Relaxed structures: CdAl4P4Se

One point defect at a time was put into CdAl4P4Se: Al vacancy (site 4 of 4); P vacancy (site 2 of 4); Al interstitial. The perfect cell has 40 atoms. Its lattice was held, and the atoms relaxed.

CdAl4P4Se (R3m), relaxed in SOGGA (VASP):
{"group": "R3m", "cell": {"a": 3.907, "c": 48.84}, "sites": [["Al", "3a", 0, 0, 0.2036], ["Al", "3a", 0, 0, 0.409], ["Al", "3a", 0, 0, 0.601], ["Al", "3a", 0, 0, 0.8062], ["Cd", "3a", 0, 0, 0], ["P", "3a", 0, 0, 0.155], ["P", "3a", 0, 0, 0.5524], ["P", "3a", 0, 0, 0.7576], ["P", "3a", 0, 0, 0.9495], ["Se", "3a", 0, 0, 0.36]]}

CdAl4P4Se (R3m), relaxed in HISS (our DFT code):
{"group": "R3m", "cell": {"a": 3.907, "c": 48.988}, "sites": [["Al", "3a", 0, 0, 0.2035], ["Al", "3a", 0, 0, 0.4091], ["Al", "3a", 0, 0, 0.6008], ["Al", "3a", 0, 0, 0.8062], ["Cd", "3a", 0, 0, 0.0002], ["P", "3a", 0, 0, 0.155], ["P", "3a", 0, 0, 0.5523], ["P", "3a", 0, 0, 0.7576], ["P", "3a", 0, 0, 0.9494], ["Se", "3a", 0, 0, 0.3603]]}

A neutral Al vacancy (site 4 of 4) in CdAl4P4Se (R3m), 40-atom cell, spin-polarized, relaxed in r2SCAN (our DFT code):
{"group": "R3m", "cell": {"a": 7.845, "c": 49.153}, "sites": [["Al", "3a", 0, 0, 0.0905], ["Al", "3a", 0, 0, 0.6939], ["Al", "3a", 0, 0, 0.8994], ["Al", "9b", 0.1668, 0.3336, 0.4241], ["Al", "9b", 0.1692, 0.3383, 0.2319], ["Al", "9b", 0.1703, 0.3406, 0.6322], ["Al", "9b", 0.1727, 0.3454, 0.027], ["Cd", "3a", 0, 0, 0.4976], ["Cd", "9b", 0.1673, 0.3347, 0.8336], ["P", "3a", 0, 0, 0.3421], ["P", "3a", 0, 0, 0.548], ["P", "3a", 0, 0, 0.7423], ["P", "3a", 0, 0, 0.948], ["P", "9b", 0.1667, 0.3334, 0.8844], ["P", "9b", 0.1671, 0.3342, 0.0758], ["P", "9b", 0.1678, 0.3356, 0.6798], ["P", "9b", 0.1873, 0.3745, 0.2799], ["Se", "3a", 0, 0, 0.1397], ["Se", "9b", 0.1691, 0.3383, 0.4728]]}

A neutral Al vacancy (site 4 of 4) in CdAl4P4Se (R3m), 40-atom cell, spin-polarized, relaxed in PBEsol (our DFT code):
{"group": "R3m", "cell": {"a": 7.831, "c": 48.938}, "sites": [["Al", "3a", 0, 0, 0.0903], ["Al", "3a", 0, 0, 0.6938], ["Al", "3a", 0, 0, 0.8991], ["Al", "9b", 0.1669, 0.3338, 0.4243], ["Al", "9b", 0.1693, 0.3386, 0.2319], ["Al", "9b", 0.1705, 0.341, 0.6323], ["Al", "9b", 0.1738, 0.3476, 0.0269], ["Cd", "3a", 0, 0, 0.4975], ["Cd", "9b", 0.1679, 0.3358, 0.8335], ["P", "3a", 0, 0, 0.3406], ["P", "3a", 0, 0, 0.5478], ["P", "3a", 0, 0, 0.7424], ["P", "3a", 0, 0, 0.9478], ["P", "9b", 0.1669, 0.3338, 0.8842], ["P", "9b", 0.1676, 0.3351, 0.0758], ["P", "9b", 0.1681, 0.3363, 0.6801], ["P", "9b", 0.1868, 0.3735, 0.2801], ["Se", "3a", 0, 0, 0.1397], ["Se", "9b", 0.1694, 0.3388, 0.4733]]}

A neutral Al vacancy (site 4 of 4) in CdAl4P4Se (R3m), 40-atom cell, spin-polarized, relaxed in SOGGA (VASP):
{"group": "R3m", "cell": {"a": 7.813, "c": 48.84}, "sites": [["Al", "3a", 0, 0, 0.0902], ["Al", "3a", 0, 0, 0.6937], ["Al", "3a", 0, 0, 0.899], ["Al", "9b", 0.1672, 0.3343, 0.4242], ["Al", "9b", 0.171, 0.3421, 0.2316], ["Al", "9b", 0.1716, 0.3433, 0.633], ["Al", "9b", 0.1759, 0.3518, 0.027], ["Cd", "3a", 0, 0, 0.4963], ["Cd", "9b", 0.1685, 0.337, 0.8339], ["P", "3a", 0, 0, 0.3395], ["P", "3a", 0, 0, 0.5466], ["P", "3a", 0, 0, 0.7423], ["P", "3a", 0, 0, 0.9478], ["P", "9b", 0.1672, 0.3344, 0.8846], ["P", "9b", 0.1677, 0.3355, 0.0759], ["P", "9b", 0.1688, 0.3376, 0.6806], ["P", "9b", 0.1938, 0.3876, 0.2797], ["Se", "3a", 0, 0, 0.1397], ["Se", "9b", 0.171, 0.3419, 0.4732]]}

A neutral Al vacancy (site 4 of 4) in CdAl4P4Se (R3m), 40-atom cell, spin-polarized, relaxed in HISS (our DFT code):
{"group": "R3m", "cell": {"a": 7.814, "c": 48.988}, "sites": [["Al", "3a", 0, 0, 0.091], ["Al", "3a", 0, 0, 0.6939], ["Al", "3a", 0, 0, 0.8993], ["Al", "9b", 0.167, 0.334, 0.4241], ["Al", "9b", 0.1714, 0.3428, 0.2311], ["Al", "9b", 0.1721, 0.3441, 0.6331], ["Al", "9b", 0.1748, 0.3496, 0.0275], ["Cd", "3a", 0, 0, 0.4959], ["Cd", "9b", 0.1673, 0.3346, 0.8336], ["P", "3a", 0, 0, 0.3419], ["P", "3a", 0, 0, 0.5462], ["P", "3a", 0, 0, 0.7423], ["P", "3a", 0, 0, 0.948], ["P", "9b", 0.1668, 0.3336, 0.0762], ["P", "9b", 0.1668, 0.3337, 0.8847], ["P", "9b", 0.1683, 0.3366, 0.6804], ["P", "9b", 0.2004, 0.4008, 0.2789], ["Se", "3a", 0, 0, 0.1402], ["Se", "9b", 0.1707, 0.3414, 0.4729]]}

A neutral P vacancy (site 2 of 4) in CdAl4P4Se (R3m), 40-atom cell, spin-polarized, relaxed in r2SCAN (our DFT code):
{"group": "R3m", "cell": {"a": 7.845, "c": 49.153}, "sites": [["Al", "3a", 0, 0, 0.0911], ["Al", "3a", 0, 0, 0.2966], ["Al", "3a", 0, 0, 0.7007], ["Al", "3a", 0, 0, 0.9003], ["Al", "9b", 0.0019, 0.5009, 0.6937], ["Al", "9b", 0.0042, 0.5021, 0.2976], ["Al", "9b", 0.1672, 0.3345, 0.2324], ["Al", "9b", 0.1695, 0.3389, 0.4219], ["Cd", "3a", 0, 0, 0.4982], ["Cd", "9b", 0.0043, 0.5021, 0.4997], ["P", "3a", 0, 0, 0.3451], ["P", "3a", 0, 0, 0.5496], ["P", "3a", 0, 0, 0.9494], ["P", "9b", 0.0015, 0.5007, 0.5507], ["P", "9b", 0.0021, 0.501, 0.7419], ["P", "9b", 0.0078, 0.5039, 0.3465], ["P", "9b", 0.1671, 0.3341, 0.2811], ["Se", "3a", 0, 0, 0.14], ["Se", "9b", 0.1689, 0.3378, 0.4709]]}

A neutral P vacancy (site 2 of 4) in CdAl4P4Se (R3m), 40-atom cell, spin-polarized, relaxed in PBEsol (our DFT code):
{"group": "R3m", "cell": {"a": 7.831, "c": 48.938}, "sites": [["Al", "3a", 0, 0, 0.0912], ["Al", "3a", 0, 0, 0.2965], ["Al", "3a", 0, 0, 0.7016], ["Al", "3a", 0, 0, 0.9003], ["Al", "9b", 0.0021, 0.5011, 0.6937], ["Al", "9b", 0.0049, 0.5025, 0.2977], ["Al", "9b", 0.1673, 0.3347, 0.232], ["Al", "9b", 0.1715, 0.3431, 0.4217], ["Cd", "3a", 0, 0, 0.4978], ["Cd", "9b", 0.0051, 0.5025, 0.4996], ["P", "3a", 0, 0, 0.3451], ["P", "3a", 0, 0, 0.5491], ["P", "3a", 0, 0, 0.9497], ["P", "9b", 0.0014, 0.5007, 0.7421], ["P", "9b", 0.0018, 0.5009, 0.5504], ["P", "9b", 0.0095, 0.5048, 0.3468], ["P", "9b", 0.1671, 0.3342, 0.2809], ["Se", "3a", 0, 0, 0.1405], ["Se", "9b", 0.169, 0.338, 0.4711]]}

A neutral P vacancy (site 2 of 4) in CdAl4P4Se (R3m), 40-atom cell, spin-polarized, relaxed in SOGGA (VASP):
{"group": "R3m", "cell": {"a": 7.813, "c": 48.84}, "sites": [["Al", "3a", 0, 0, 0.0912], ["Al", "3a", 0, 0, 0.2965], ["Al", "3a", 0, 0, 0.7023], ["Al", "3a", 0, 0, 0.9005], ["Al", "9b", 0.0025, 0.5012, 0.6936], ["Al", "9b", 0.0055, 0.5027, 0.2979], ["Al", "9b", 0.1675, 0.335, 0.232], ["Al", "9b", 0.1726, 0.3451, 0.4213], ["Cd", "3a", 0, 0, 0.4975], ["Cd", "9b", 0.0057, 0.5028, 0.4996], ["P", "3a", 0, 0, 0.3451], ["P", "3a", 0, 0, 0.5489], ["P", "3a", 0, 0, 0.95], ["P", "9b", 0.0013, 0.5007, 0.7421], ["P", "9b", 0.0021, 0.5011, 0.5505], ["P", "9b", 0.011, 0.5055, 0.3469], ["P", "9b", 0.1672, 0.3344, 0.281], ["Se", "3a", 0, 0, 0.1405], ["Se", "9b", 0.1693, 0.3387, 0.4708]]}

A neutral P vacancy (site 2 of 4) in CdAl4P4Se (R3m), 40-atom cell, spin-polarized, relaxed in HSE06 (our DFT code):
{"group": "R3m", "cell": {"a": 7.851, "c": 49.089}, "sites": [["Al", "3a", 0, 0, 0.091], ["Al", "3a", 0, 0, 0.2966], ["Al", "3a", 0, 0, 0.7004], ["Al", "3a", 0, 0, 0.9003], ["Al", "9b", 0.0016, 0.5008, 0.6937], ["Al", "9b", 0.0041, 0.502, 0.2976], ["Al", "9b", 0.1672, 0.3345, 0.2324], ["Al", "9b", 0.17, 0.3399, 0.4218], ["Cd", "3a", 0, 0, 0.4981], ["Cd", "9b", 0.0041, 0.502, 0.4995], ["P", "3a", 0, 0, 0.3451], ["P", "3a", 0, 0, 0.5497], ["P", "3a", 0, 0, 0.9494], ["P", "9b", 0.0014, 0.5007, 0.5507], ["P", "9b", 0.0016, 0.5008, 0.742], ["P", "9b", 0.0076, 0.5038, 0.3466], ["P", "9b", 0.167, 0.3341, 0.2812], ["Se", "3a", 0, 0, 0.1399], ["Se", "9b", 0.1688, 0.3375, 0.4709]]}

A neutral P vacancy (site 2 of 4) in CdAl4P4Se (R3m), 40-atom cell, spin-polarized, relaxed in HISS (our DFT code):
{"group": "R3m", "cell": {"a": 7.814, "c": 48.988}, "sites": [["Al", "3a", 0, 0, 0.0911], ["Al", "3a", 0, 0, 0.2966], ["Al", "3a", 0, 0, 0.6998], ["Al", "3a", 0, 0, 0.9001], ["Al", "9b", 0.0013, 0.5006, 0.6938], ["Al", "9b", 0.0038, 0.5019, 0.2975], ["Al", "9b", 0.1672, 0.3344, 0.2324], ["Al", "9b", 0.1694, 0.3389, 0.4221], ["Cd", "3a", 0, 0, 0.4982], ["Cd", "9b", 0.0036, 0.5018, 0.4995], ["P", "3a", 0, 0, 0.3451], ["P", "3a", 0, 0, 0.5496], ["P", "3a", 0, 0, 0.9493], ["P", "9b", 0.0013, 0.5006, 0.5506], ["P", "9b", 0.0016, 0.5008, 0.742], ["P", "9b", 0.0069, 0.5034, 0.3465], ["P", "9b", 0.167, 0.334, 0.2811], ["Se", "3a", 0, 0, 0.14], ["Se", "9b", 0.1686, 0.3373, 0.4712]]}

A neutral Al interstitial in CdAl4P4Se (R3m), 40-atom cell, relaxed in r2SCAN (our DFT code):
{"group": "R3m", "cell": {"a": 7.845, "c": 49.153}, "sites": [["Al", "3a", 0, 0, 0.0859], ["Al", "3a", 0, 0, 0.2005], ["Al", "3a", 0, 0, 0.2959], ["Al", "3a", 0, 0, 0.6944], ["Al", "3a", 0, 0, 0.9042], ["Al", "9b", 0.0013, 0.5007, 0.0902], ["Al", "9b", 0.003, 0.5015, 0.2975], ["Al", "9b", 0.1682, 0.3364, 0.0262], ["Al", "9b", 0.1719, 0.3438, 0.2338], ["Cd", "3a", 0, 0, 0.4989], ["Cd", "9b", 0.171, 0.342, 0.8315], ["P", "3a", 0, 0, 0.3436], ["P", "3a", 0, 0, 0.5497], ["P", "3a", 0, 0, 0.7427], ["P", "3a", 0, 0, 0.9513], ["P", "9b", 0.0021, 0.5011, 0.3455], ["P", "9b", 0.0099, 0.505, 0.5516], ["P", "9b", 0.1674, 0.3347, 0.2814], ["P", "9b", 0.1692, 0.3385, 0.0742], ["Se", "3a", 0, 0, 0.1337], ["Se", "9b", 0.167, 0.3341, 0.4727]]}

A neutral Al interstitial in CdAl4P4Se (R3m), 40-atom cell, relaxed in PBEsol (our DFT code):
{"group": "R3m", "cell": {"a": 7.831, "c": 48.938}, "sites": [["Al", "3a", 0, 0, 0.0869], ["Al", "3a", 0, 0, 0.1989], ["Al", "3a", 0, 0, 0.2959], ["Al", "3a", 0, 0, 0.6944], ["Al", "3a", 0, 0, 0.9042], ["Al", "9b", 0.0019, 0.5009, 0.09], ["Al", "9b", 0.004, 0.502, 0.2974], ["Al", "9b", 0.1676, 0.3352, 0.0263], ["Al", "9b", 0.1713, 0.3426, 0.2334], ["Cd", "3a", 0, 0, 0.4991], ["Cd", "9b", 0.0012, 0.5006, 0.4983], ["P", "3a", 0, 0, 0.3439], ["P", "3a", 0, 0, 0.5495], ["P", "3a", 0, 0, 0.7429], ["P", "3a", 0, 0, 0.9515], ["P", "9b", 0.0024, 0.5012, 0.3455], ["P", "9b", 0.0106, 0.5053, 0.551], ["P", "9b", 0.1671, 0.3341, 0.2813], ["P", "9b", 0.1686, 0.3372, 0.0746], ["Se", "3a", 0, 0, 0.1358], ["Se", "9b", 0.0018, 0.5009, 0.1394]]}

A neutral Al interstitial in CdAl4P4Se (R3m), 40-atom cell, relaxed in SOGGA (VASP):
{"group": "R3m", "cell": {"a": 7.813, "c": 48.84}, "sites": [["Al", "3a", 0, 0, 0.0871], ["Al", "3a", 0, 0, 0.1992], ["Al", "3a", 0, 0, 0.2959], ["Al", "3a", 0, 0, 0.6944], ["Al", "3a", 0, 0, 0.9046], ["Al", "9b", 0.0017, 0.5008, 0.0899], ["Al", "9b", 0.0045, 0.5023, 0.2974], ["Al", "9b", 0.1676, 0.3352, 0.0262], ["Al", "9b", 0.1713, 0.3426, 0.2333], ["Cd", "3a", 0, 0, 0.499], ["Cd", "9b", 0.0026, 0.5013, 0.4984], ["P", "3a", 0, 0, 0.3439], ["P", "3a", 0, 0, 0.5494], ["P", "3a", 0, 0, 0.7429], ["P", "3a", 0, 0, 0.9519], ["P", "9b", 0.0026, 0.5013, 0.3455], ["P", "9b", 0.0115, 0.5057, 0.5511], ["P", "9b", 0.167, 0.334, 0.2812], ["P", "9b", 0.1684, 0.3367, 0.0745], ["Se", "3a", 0, 0, 0.1362], ["Se", "9b", 0.0017, 0.5009, 0.1393]]}

A neutral Al interstitial in CdAl4P4Se (R3m), 40-atom cell, relaxed in HSE06 (our DFT code):
{"group": "R3m", "cell": {"a": 7.851, "c": 49.089}, "sites": [["Al", "3a", 0, 0, 0.0866], ["Al", "3a", 0, 0, 0.2005], ["Al", "3a", 0, 0, 0.2957], ["Al", "3a", 0, 0, 0.6943], ["Al", "3a", 0, 0, 0.9041], ["Al", "9b", 0.0011, 0.5006, 0.0901], ["Al", "9b", 0.0028, 0.5014, 0.2974], ["Al", "9b", 0.1683, 0.3366, 0.0261], ["Al", "9b", 0.1716, 0.3432, 0.2338], ["Cd", "3a", 0, 0, 0.4989], ["Cd", "9b", 0.169, 0.3381, 0.8316], ["P", "3a", 0, 0, 0.3436], ["P", "3a", 0, 0, 0.5498], ["P", "3a", 0, 0, 0.7426], ["P", "3a", 0, 0, 0.9512], ["P", "9b", 0.0021, 0.5011, 0.3454], ["P", "9b", 0.0107, 0.5054, 0.5516], ["P", "9b", 0.1673, 0.3346, 0.2815], ["P", "9b", 0.1688, 0.3376, 0.0743], ["Se", "3a", 0, 0, 0.1345], ["Se", "9b", 0, 0.5, 0.1392]]}
